Relaxed structures: Fm-3m Al(111) on P63/mmc Pt2Si3(0001)

13 cells of Al(111) on 7 of Pt2Si3(0001), with [4-3-1] along [5-4-10]; the film is strained by +1.8% and +1.8% in the plane and −1.3% along its normal. The learned potential PET-MAD placed the film on the substrate, for up to three pairs of terminations. DFT then relaxed up to 6 Å on each side of the interface, with the rest of the substrate held and the rest of the film rigid, and the same atoms of each slab alone.

The interface (Al78Pt28Si42), relaxed in r2SCAN+rVV10:
148
Lattice="-1.9513 10.1392 0 -7.8052 -6.7595 0 0 0 38.4" pbc="T T F"
Si -5.86 -3.374 7.469
Si -7.812 0.005 7.469
Si -3.909 0.006 7.469
Si -0.006 0.005 7.469
Si -5.86 3.385 7.469
Si -1.958 3.385 7.469
Si -3.909 6.765 7.469
Pt -7.811 -4.501 8.261
Pt -5.86 -1.121 8.261
Pt -1.958 -1.121 8.261
Pt -7.811 2.259 8.261
Pt -3.909 2.259 8.261
Pt -5.86 5.638 8.261
Pt -1.958 5.638 8.261
Si -7.811 -2.249 9.209
Si -3.909 -2.249 9.209
Si -5.86 1.131 9.209
Si -1.957 1.131 9.209
Si -7.811 4.511 9.209
Si -3.909 4.511 9.209
Si -1.957 7.891 9.209
Si -7.803 -4.508 10.761
Si -5.852 -1.129 10.761
Si -1.949 -1.129 10.761
Si -7.803 2.251 10.761
Si -3.9 2.251 10.761
Si -5.852 5.631 10.761
Si -1.949 5.631 10.761
Pt -7.803 -2.255 11.612
Pt -3.9 -2.255 11.612
Pt -5.852 1.125 11.612
Pt -1.949 1.125 11.612
Pt -7.803 4.504 11.612
Pt -3.9 4.504 11.612
Pt -1.949 7.884 11.612
Si -5.857 -3.468 12.944
Si -7.758 -0.076 12.916
Si -3.87 -0.072 12.929
Si -5.809 3.291 12.889
Si -1.892 3.259 12.919
Si -3.857 6.69 12.88
Si -9.685 3.296 12.975
Pt -3.843 -2.542 14.244
Pt -3.805 4.087 14.269
Pt -7.679 4.268 14.345
Pt -1.857 7.615 14.306
Pt -7.776 -2.575 14.351
Pt -1.846 0.825 14.359
Pt -5.786 0.857 14.353
Si -5.689 5.377 15.13
Si -7.71 -4.803 15.247
Si -5.865 -1.387 15.166
Si -1.906 -1.417 15.154
Si -7.734 2.05 15.23
Si -1.919 5.387 15.168
Si -3.815 1.885 15.287
Si -4.041 -2.412 16.592
Si -3.795 4.172 16.619
Si -1.885 7.83 16.722
Si -7.966 -2.41 16.856
Si -1.902 0.797 16.911
Si -5.879 0.929 16.851
Si -7.521 4.508 16.861
Pt -7.711 -4.714 17.632
Pt -2.081 -1.566 17.57
Pt -5.925 -1.38 17.61
Pt -5.404 5.647 17.555
Pt -2.17 5.624 17.598
Pt -3.893 2.053 17.718
Pt -7.785 2.236 17.65
Al -4.124 -2.07 19.398
Al -1.65 2.192 19.444
Al -3.797 3.983 19.388
Al -6.69 -3.245 19.453
Al -8.981 1.051 19.545
Al -6.094 2.454 19.483
Al -8.737 3.912 19.491
Al -3.704 6.696 19.51
Al -3.991 0.654 19.743
Al -1.557 -0.625 19.79
Al -6.605 -0.364 19.755
Al -1.242 5.022 19.799
Al -6.284 5.288 19.814
Al -5.986 -4.767 21.877
Al -8.327 -3.24 21.868
Al -5.804 -1.937 21.894
Al -3.269 -0.651 21.924
Al -8.197 -0.315 21.925
Al -0.662 0.724 21.886
Al -5.641 0.993 21.881
Al -3.06 2.267 21.885
Al -8.04 2.533 21.89
Al -5.463 3.783 21.874
Al -2.994 5.1 21.872
Al -5.322 6.717 21.874
Al -2.767 7.957 21.879
Al -7.593 -4.696 24.148
Al -5.041 -3.396 24.148
Al -2.489 -2.097 24.148
Al -7.443 -1.836 24.148
Al -4.891 -0.537 24.148
Al -2.339 0.763 24.148
Al -7.293 1.023 24.148
Al -4.741 2.323 24.148
Al -2.189 3.623 24.148
Al -7.142 3.883 24.148
Al -4.591 5.183 24.148
Al -2.039 6.483 24.148
Al -1.889 9.343 24.148
Al -6.692 -3.31 26.416
Al -4.14 -2.01 26.416
Al -1.589 -0.71 26.416
Al -6.542 -0.45 26.416
Al -3.99 0.85 26.416
Al -8.944 1.11 26.416
Al -1.439 2.15 26.416
Al -6.392 2.41 26.416
Al -3.84 3.71 26.416
Al -8.794 3.97 26.416
Al -1.289 5.01 26.416
Al -6.242 5.27 26.416
Al -3.69 6.569 26.416
Al -5.936 -4.781 28.68
Al -8.338 -3.221 28.68
Al -5.786 -1.921 28.68
Al -3.234 -0.621 28.68
Al -8.188 -0.362 28.68
Al -0.683 0.678 28.68
Al -5.636 0.938 28.68
Al -3.084 2.238 28.68
Al -8.038 2.498 28.68
Al -5.486 3.798 28.68
Al -2.934 5.098 28.68
Al -5.336 6.658 28.68
Al -2.784 7.958 28.68
Al -7.582 -4.697 30.974
Al -5.03 -3.398 30.974
Al -2.478 -2.098 30.974
Al -7.432 -1.838 30.974
Al -4.88 -0.538 30.974
Al -2.328 0.762 30.974
Al -7.281 1.022 30.974
Al -4.73 2.322 30.974
Al -2.178 3.622 30.974
Al -7.131 3.882 30.974
Al -4.58 5.182 30.974
Al -2.028 6.482 30.974
Al -1.878 9.341 30.974

The strained slab of Fm-3m Al(111) alone (Al78), relaxed in r2SCAN+rVV10:
78
Lattice="-1.9513 10.1392 0 -7.8052 -6.7595 0 0 0 25.6" pbc="T T F"
Al -6.712 -3.236 7.097
Al -4.161 -1.936 7.097
Al -1.609 -0.636 7.097
Al -6.562 -0.376 7.097
Al -4.011 0.923 7.097
Al -8.964 1.184 7.097
Al -1.459 2.223 7.097
Al -6.412 2.483 7.097
Al -3.861 3.783 7.097
Al -8.814 4.043 7.097
Al -1.309 5.083 7.097
Al -6.262 5.343 7.097
Al -3.71 6.643 7.097
Al -5.969 -4.703 9.411
Al -8.371 -3.143 9.411
Al -5.819 -1.843 9.411
Al -3.267 -0.543 9.411
Al -8.22 -0.283 9.411
Al -0.716 0.757 9.411
Al -5.669 1.016 9.411
Al -3.117 2.316 9.411
Al -8.07 2.576 9.411
Al -5.519 3.876 9.411
Al -2.967 5.176 9.411
Al -5.369 6.736 9.411
Al -2.817 8.036 9.411
Al -7.614 -4.618 11.666
Al -5.062 -3.318 11.666
Al -2.51 -2.018 11.666
Al -7.464 -1.758 11.666
Al -4.912 -0.458 11.666
Al -2.36 0.842 11.666
Al -7.314 1.102 11.666
Al -4.762 2.402 11.666
Al -2.21 3.701 11.666
Al -7.163 3.961 11.666
Al -4.612 5.261 11.666
Al -2.06 6.561 11.666
Al -1.91 9.421 11.666
Al -6.713 -3.231 13.934
Al -4.161 -1.931 13.934
Al -1.61 -0.631 13.934
Al -6.563 -0.372 13.934
Al -4.011 0.928 13.934
Al -8.965 1.188 13.934
Al -1.46 2.228 13.934
Al -6.413 2.488 13.934
Al -3.861 3.788 13.934
Al -8.815 4.048 13.934
Al -1.31 5.088 13.934
Al -6.263 5.348 13.934
Al -3.711 6.648 13.934
Al -5.957 -4.703 16.198
Al -8.359 -3.143 16.198
Al -5.807 -1.843 16.198
Al -3.255 -0.543 16.198
Al -8.209 -0.283 16.198
Al -0.704 0.757 16.198
Al -5.657 1.017 16.198
Al -3.105 2.317 16.198
Al -8.059 2.577 16.198
Al -5.507 3.877 16.198
Al -2.955 5.176 16.198
Al -5.357 6.736 16.198
Al -2.805 8.036 16.198
Al -7.603 -4.619 18.491
Al -5.051 -3.319 18.491
Al -2.499 -2.019 18.491
Al -7.452 -1.759 18.491
Al -4.901 -0.459 18.491
Al -2.349 0.84 18.491
Al -7.302 1.101 18.491
Al -4.751 2.4 18.491
Al -2.199 3.7 18.491
Al -7.152 3.96 18.491
Al -4.601 5.26 18.491
Al -2.049 6.56 18.491
Al -1.899 9.42 18.491

The interface (Al78Pt28Si42), relaxed in r2SCAN+rVV10:
148
Lattice="-1.9513 10.1392 0 -7.8052 -6.7595 0 0 0 38.4" pbc="T T F"
Si -7.797 -2.232 7.4
Si -3.895 -2.232 7.4
Si -5.846 1.148 7.4
Si -1.943 1.148 7.4
Si -7.797 4.528 7.4
Si -3.895 4.528 7.4
Si -1.943 7.907 7.4
Pt -7.797 -4.485 8.076
Pt -5.846 -1.106 8.076
Pt -1.943 -1.106 8.076
Pt -7.797 2.274 8.076
Pt -3.894 2.274 8.076
Pt -5.846 5.654 8.076
Pt -1.943 5.654 8.076
Si -7.8 -6.744 9.323
Si -5.849 -3.364 9.323
Si -7.8 0.016 9.323
Si -3.898 0.016 9.323
Si -5.849 3.395 9.323
Si -1.947 3.395 9.323
Si -3.898 6.775 9.323
Pt -7.814 -4.507 10.794
Pt -5.862 -1.127 10.794
Pt -1.96 -1.127 10.794
Pt -7.814 2.253 10.794
Pt -3.911 2.253 10.794
Pt -5.862 5.633 10.794
Pt -1.96 5.633 10.794
Si -7.813 -2.252 11.658
Si -3.91 -2.253 11.658
Si -5.861 1.127 11.658
Si -1.959 1.127 11.658
Si -7.813 4.507 11.658
Si -3.91 4.507 11.658
Si -1.959 7.887 11.658
Si -7.752 -4.459 13.223
Si -5.809 -1.107 13.171
Si -1.973 -1.127 13.212
Si -7.848 2.199 13.243
Si -3.863 2.167 13.185
Si -5.811 5.571 13.236
Si -1.994 5.613 13.189
Pt -7.753 -2.121 14.014
Pt -3.838 4.338 14.033
Pt -3.918 -2.306 14.079
Pt -5.805 1.09 14.082
Pt -1.855 1.119 14.07
Pt -7.788 4.462 14.123
Pt -2.062 7.808 14.075
Si -5.888 -3.327 15.113
Si -3.878 0.011 15.076
Si -7.817 -0.047 15.402
Si -5.893 3.438 15.376
Si -7.821 -6.493 15.646
Si -2.189 3.327 15.743
Si -3.868 7.056 15.717
Pt -7.888 -2.352 16.732
Pt -4.091 4.782 16.705
Pt -2.409 0.994 16.823
Pt -9.37 1.411 16.753
Pt -6.421 1.463 16.805
Pt -6.346 -4.875 16.88
Pt -3.749 -1.685 16.854
Si -6 -0.9 17.409
Si -4.292 2.435 17.439
Si -1.957 5.777 17.42
Si -6.022 6.086 17.412
Si -1.606 -1.166 17.692
Si -7.862 3.093 17.695
Si -0.707 2.346 17.757
Al -4.043 4.789 19.25
Al -6.948 -2.238 19.439
Al -4.317 -0.977 19.429
Al -6.693 0.694 19.409
Al -6.889 -5.183 19.572
Al -1.765 0.54 19.587
Al -9.271 2.138 19.586
Al -4.504 -3.781 19.825
Al -4.128 1.93 19.83
Al -6.499 3.469 19.819
Al -1.515 6.153 19.806
Al -3.944 7.606 19.816
Al -1.665 3.342 19.856
Al -7.716 -3.575 21.913
Al -5.207 -2.248 21.915
Al -2.682 -0.951 21.918
Al -7.571 -0.747 21.895
Al -0.112 0.309 21.914
Al -5.096 0.541 21.933
Al -7.464 2.073 21.916
Al -2.467 1.857 21.975
Al -4.87 3.463 21.979
Al -2.393 4.766 22.003
Al -7.344 4.959 21.964
Al -4.771 6.257 21.99
Al -2.225 7.64 21.972
Al -6.107 -3.659 24.219
Al -3.555 -2.359 24.219
Al -8.508 -2.099 24.219
Al -5.957 -0.799 24.219
Al -3.405 0.501 24.219
Al -8.358 0.761 24.219
Al -0.853 1.801 24.219
Al -5.807 2.061 24.219
Al -3.255 3.361 24.219
Al -8.208 3.621 24.219
Al -5.657 4.92 24.219
Al -3.105 6.22 24.219
Al -2.955 9.08 24.219
Al -7.007 -5.045 26.487
Al -4.456 -3.746 26.487
Al -6.857 -2.186 26.487
Al -4.306 -0.886 26.487
Al -1.754 0.414 26.487
Al -6.707 0.674 26.487
Al -4.156 1.974 26.487
Al -9.109 2.234 26.487
Al -1.604 3.274 26.487
Al -6.557 3.534 26.487
Al -4.005 4.834 26.487
Al -1.454 6.134 26.487
Al -3.855 7.694 26.487
Al -7.754 -3.576 28.751
Al -5.202 -2.276 28.751
Al -2.65 -0.976 28.751
Al -7.604 -0.716 28.751
Al -0.099 0.324 28.751
Al -5.052 0.584 28.751
Al -2.5 1.883 28.751
Al -7.454 2.143 28.751
Al -4.902 3.443 28.751
Al -2.35 4.743 28.751
Al -7.303 5.003 28.751
Al -4.752 6.303 28.751
Al -2.2 7.603 28.751
Al -6.102 -3.669 31.044
Al -3.551 -2.369 31.044
Al -8.504 -2.109 31.044
Al -5.952 -0.809 31.044
Al -3.401 0.49 31.044
Al -8.354 0.75 31.044
Al -0.849 1.79 31.044
Al -5.802 2.05 31.044
Al -3.25 3.35 31.044
Al -8.204 3.61 31.044
Al -5.652 4.91 31.044
Al -3.1 6.21 31.044
Al -2.95 9.07 31.044

The interface (Al78Pt28Si42), relaxed in r2SCAN+rVV10:
148
Lattice="-1.9513 10.1392 0 -7.8052 -6.7595 0 0 0 38.4" pbc="T T F"
Pt -7.816 -2.249 7.397
Pt -3.913 -2.249 7.397
Pt -5.864 1.131 7.397
Pt -1.962 1.131 7.397
Pt -7.816 4.511 7.397
Pt -3.913 4.511 7.397
Pt -1.962 7.891 7.397
Si -7.816 -4.503 7.994
Si -5.865 -1.123 7.994
Si -1.962 -1.123 7.994
Si -7.816 2.257 7.994
Si -3.913 2.257 7.994
Si -5.865 5.636 7.994
Si -1.962 5.636 7.994
Si -7.813 -2.246 9.729
Si -3.91 -2.246 9.729
Si -5.861 1.134 9.729
Si -1.959 1.134 9.729
Si -7.813 4.514 9.729
Si -3.91 4.514 9.729
Si -1.959 7.894 9.729
Pt -7.813 -4.498 10.476
Pt -5.862 -1.119 10.476
Pt -1.959 -1.119 10.476
Pt -7.813 2.261 10.476
Pt -3.91 2.261 10.476
Pt -5.862 5.641 10.476
Pt -1.959 5.641 10.476
Si -5.86 -3.374 11.836
Si -7.811 0.006 11.836
Si -3.908 0.006 11.836
Si -0.006 0.006 11.836
Si -5.86 3.386 11.836
Si -1.957 3.386 11.836
Si -3.908 6.766 11.836
Pt -7.772 -4.501 13.219
Pt -5.815 -1.14 13.216
Pt -1.914 -1.118 13.197
Pt -7.786 2.247 13.192
Pt -3.874 2.259 13.178
Pt -5.831 5.633 13.217
Pt -1.924 5.631 13.196
Si -5.828 1.125 14.045
Si -3.86 -2.255 14.089
Si -7.788 -2.246 14.087
Si -1.936 1.132 14.061
Si -7.787 4.49 14.087
Si -3.88 4.502 14.06
Si -1.932 7.88 14.068
Si -7.794 -4.485 15.64
Si -5.836 -1.152 15.634
Si -1.947 -1.108 15.616
Si -7.802 2.24 15.612
Si -3.903 2.257 15.591
Si -5.887 5.637 15.641
Si -1.97 5.63 15.618
Pt -5.843 1.112 16.466
Pt -1.957 1.151 16.49
Pt -3.937 4.503 16.487
Pt -1.965 7.885 16.486
Pt -7.829 -2.219 16.573
Pt -3.864 -2.249 16.574
Pt -7.834 4.468 16.575
Si -5.858 -3.38 17.45
Si -3.933 0.018 17.534
Si -0.075 -0.007 17.534
Si -7.778 0.066 17.521
Si -5.837 3.369 17.523
Si -1.963 3.361 17.529
Si -3.872 6.703 17.552
Al -3.335 -2.055 19.344
Al -8.168 -1.917 19.318
Al -7.845 3.943 19.321
Al -5.665 -0.486 19.686
Al -0.573 2.026 19.684
Al -5.288 5.194 19.659
Al -3.1 0.778 19.763
Al -8.074 1.095 19.785
Al -5.493 2.337 19.774
Al -2.947 3.635 19.794
Al -2.723 6.469 19.773
Al -2.68 9.311 19.79
Al -5.804 -3.402 19.865
Al -3.991 -0.641 21.946
Al -6.261 3.836 21.947
Al -6.697 -4.81 21.973
Al -4.088 -3.462 21.974
Al -6.576 -1.881 21.973
Al -8.918 -0.365 21.995
Al -1.429 0.696 22
Al -6.38 0.949 21.998
Al -3.838 2.251 22.032
Al -8.778 2.527 22.003
Al -1.253 3.56 21.956
Al -3.683 5.117 21.997
Al -3.561 7.962 21.994
Al -7.583 -6.143 24.255
Al -7.433 -3.284 24.255
Al -4.881 -1.984 24.255
Al -2.329 -0.684 24.255
Al -7.283 -0.424 24.255
Al -4.731 0.876 24.255
Al -2.179 2.176 24.255
Al -7.133 2.436 24.255
Al -4.581 3.736 24.255
Al -2.029 5.036 24.255
Al -6.983 5.296 24.255
Al -4.431 6.596 24.255
Al -1.879 7.896 24.255
Al -5.782 -3.37 26.523
Al -3.23 -2.07 26.523
Al -8.183 -1.81 26.523
Al -5.632 -0.51 26.523
Al -3.08 0.789 26.523
Al -8.033 1.049 26.523
Al -0.528 2.089 26.523
Al -5.482 2.349 26.523
Al -2.93 3.649 26.523
Al -7.883 3.909 26.523
Al -5.331 5.209 26.523
Al -2.78 6.509 26.523
Al -2.63 9.369 26.523
Al -6.678 -4.761 28.787
Al -4.126 -3.461 28.787
Al -6.528 -1.901 28.787
Al -3.976 -0.601 28.787
Al -8.93 -0.341 28.787
Al -1.425 0.699 28.787
Al -6.378 0.959 28.787
Al -3.826 2.259 28.787
Al -8.78 2.519 28.787
Al -1.275 3.559 28.787
Al -6.228 3.819 28.787
Al -3.676 5.119 28.787
Al -3.526 7.979 28.787
Al -7.578 -6.153 31.081
Al -7.428 -3.294 31.081
Al -4.877 -1.994 31.081
Al -2.325 -0.694 31.081
Al -7.278 -0.434 31.081
Al -4.727 0.866 31.081
Al -2.175 2.166 31.081
Al -7.128 2.426 31.081
Al -4.576 3.726 31.081
Al -2.025 5.026 31.081
Al -6.978 5.286 31.081
Al -4.426 6.586 31.081
Al -1.875 7.885 31.081
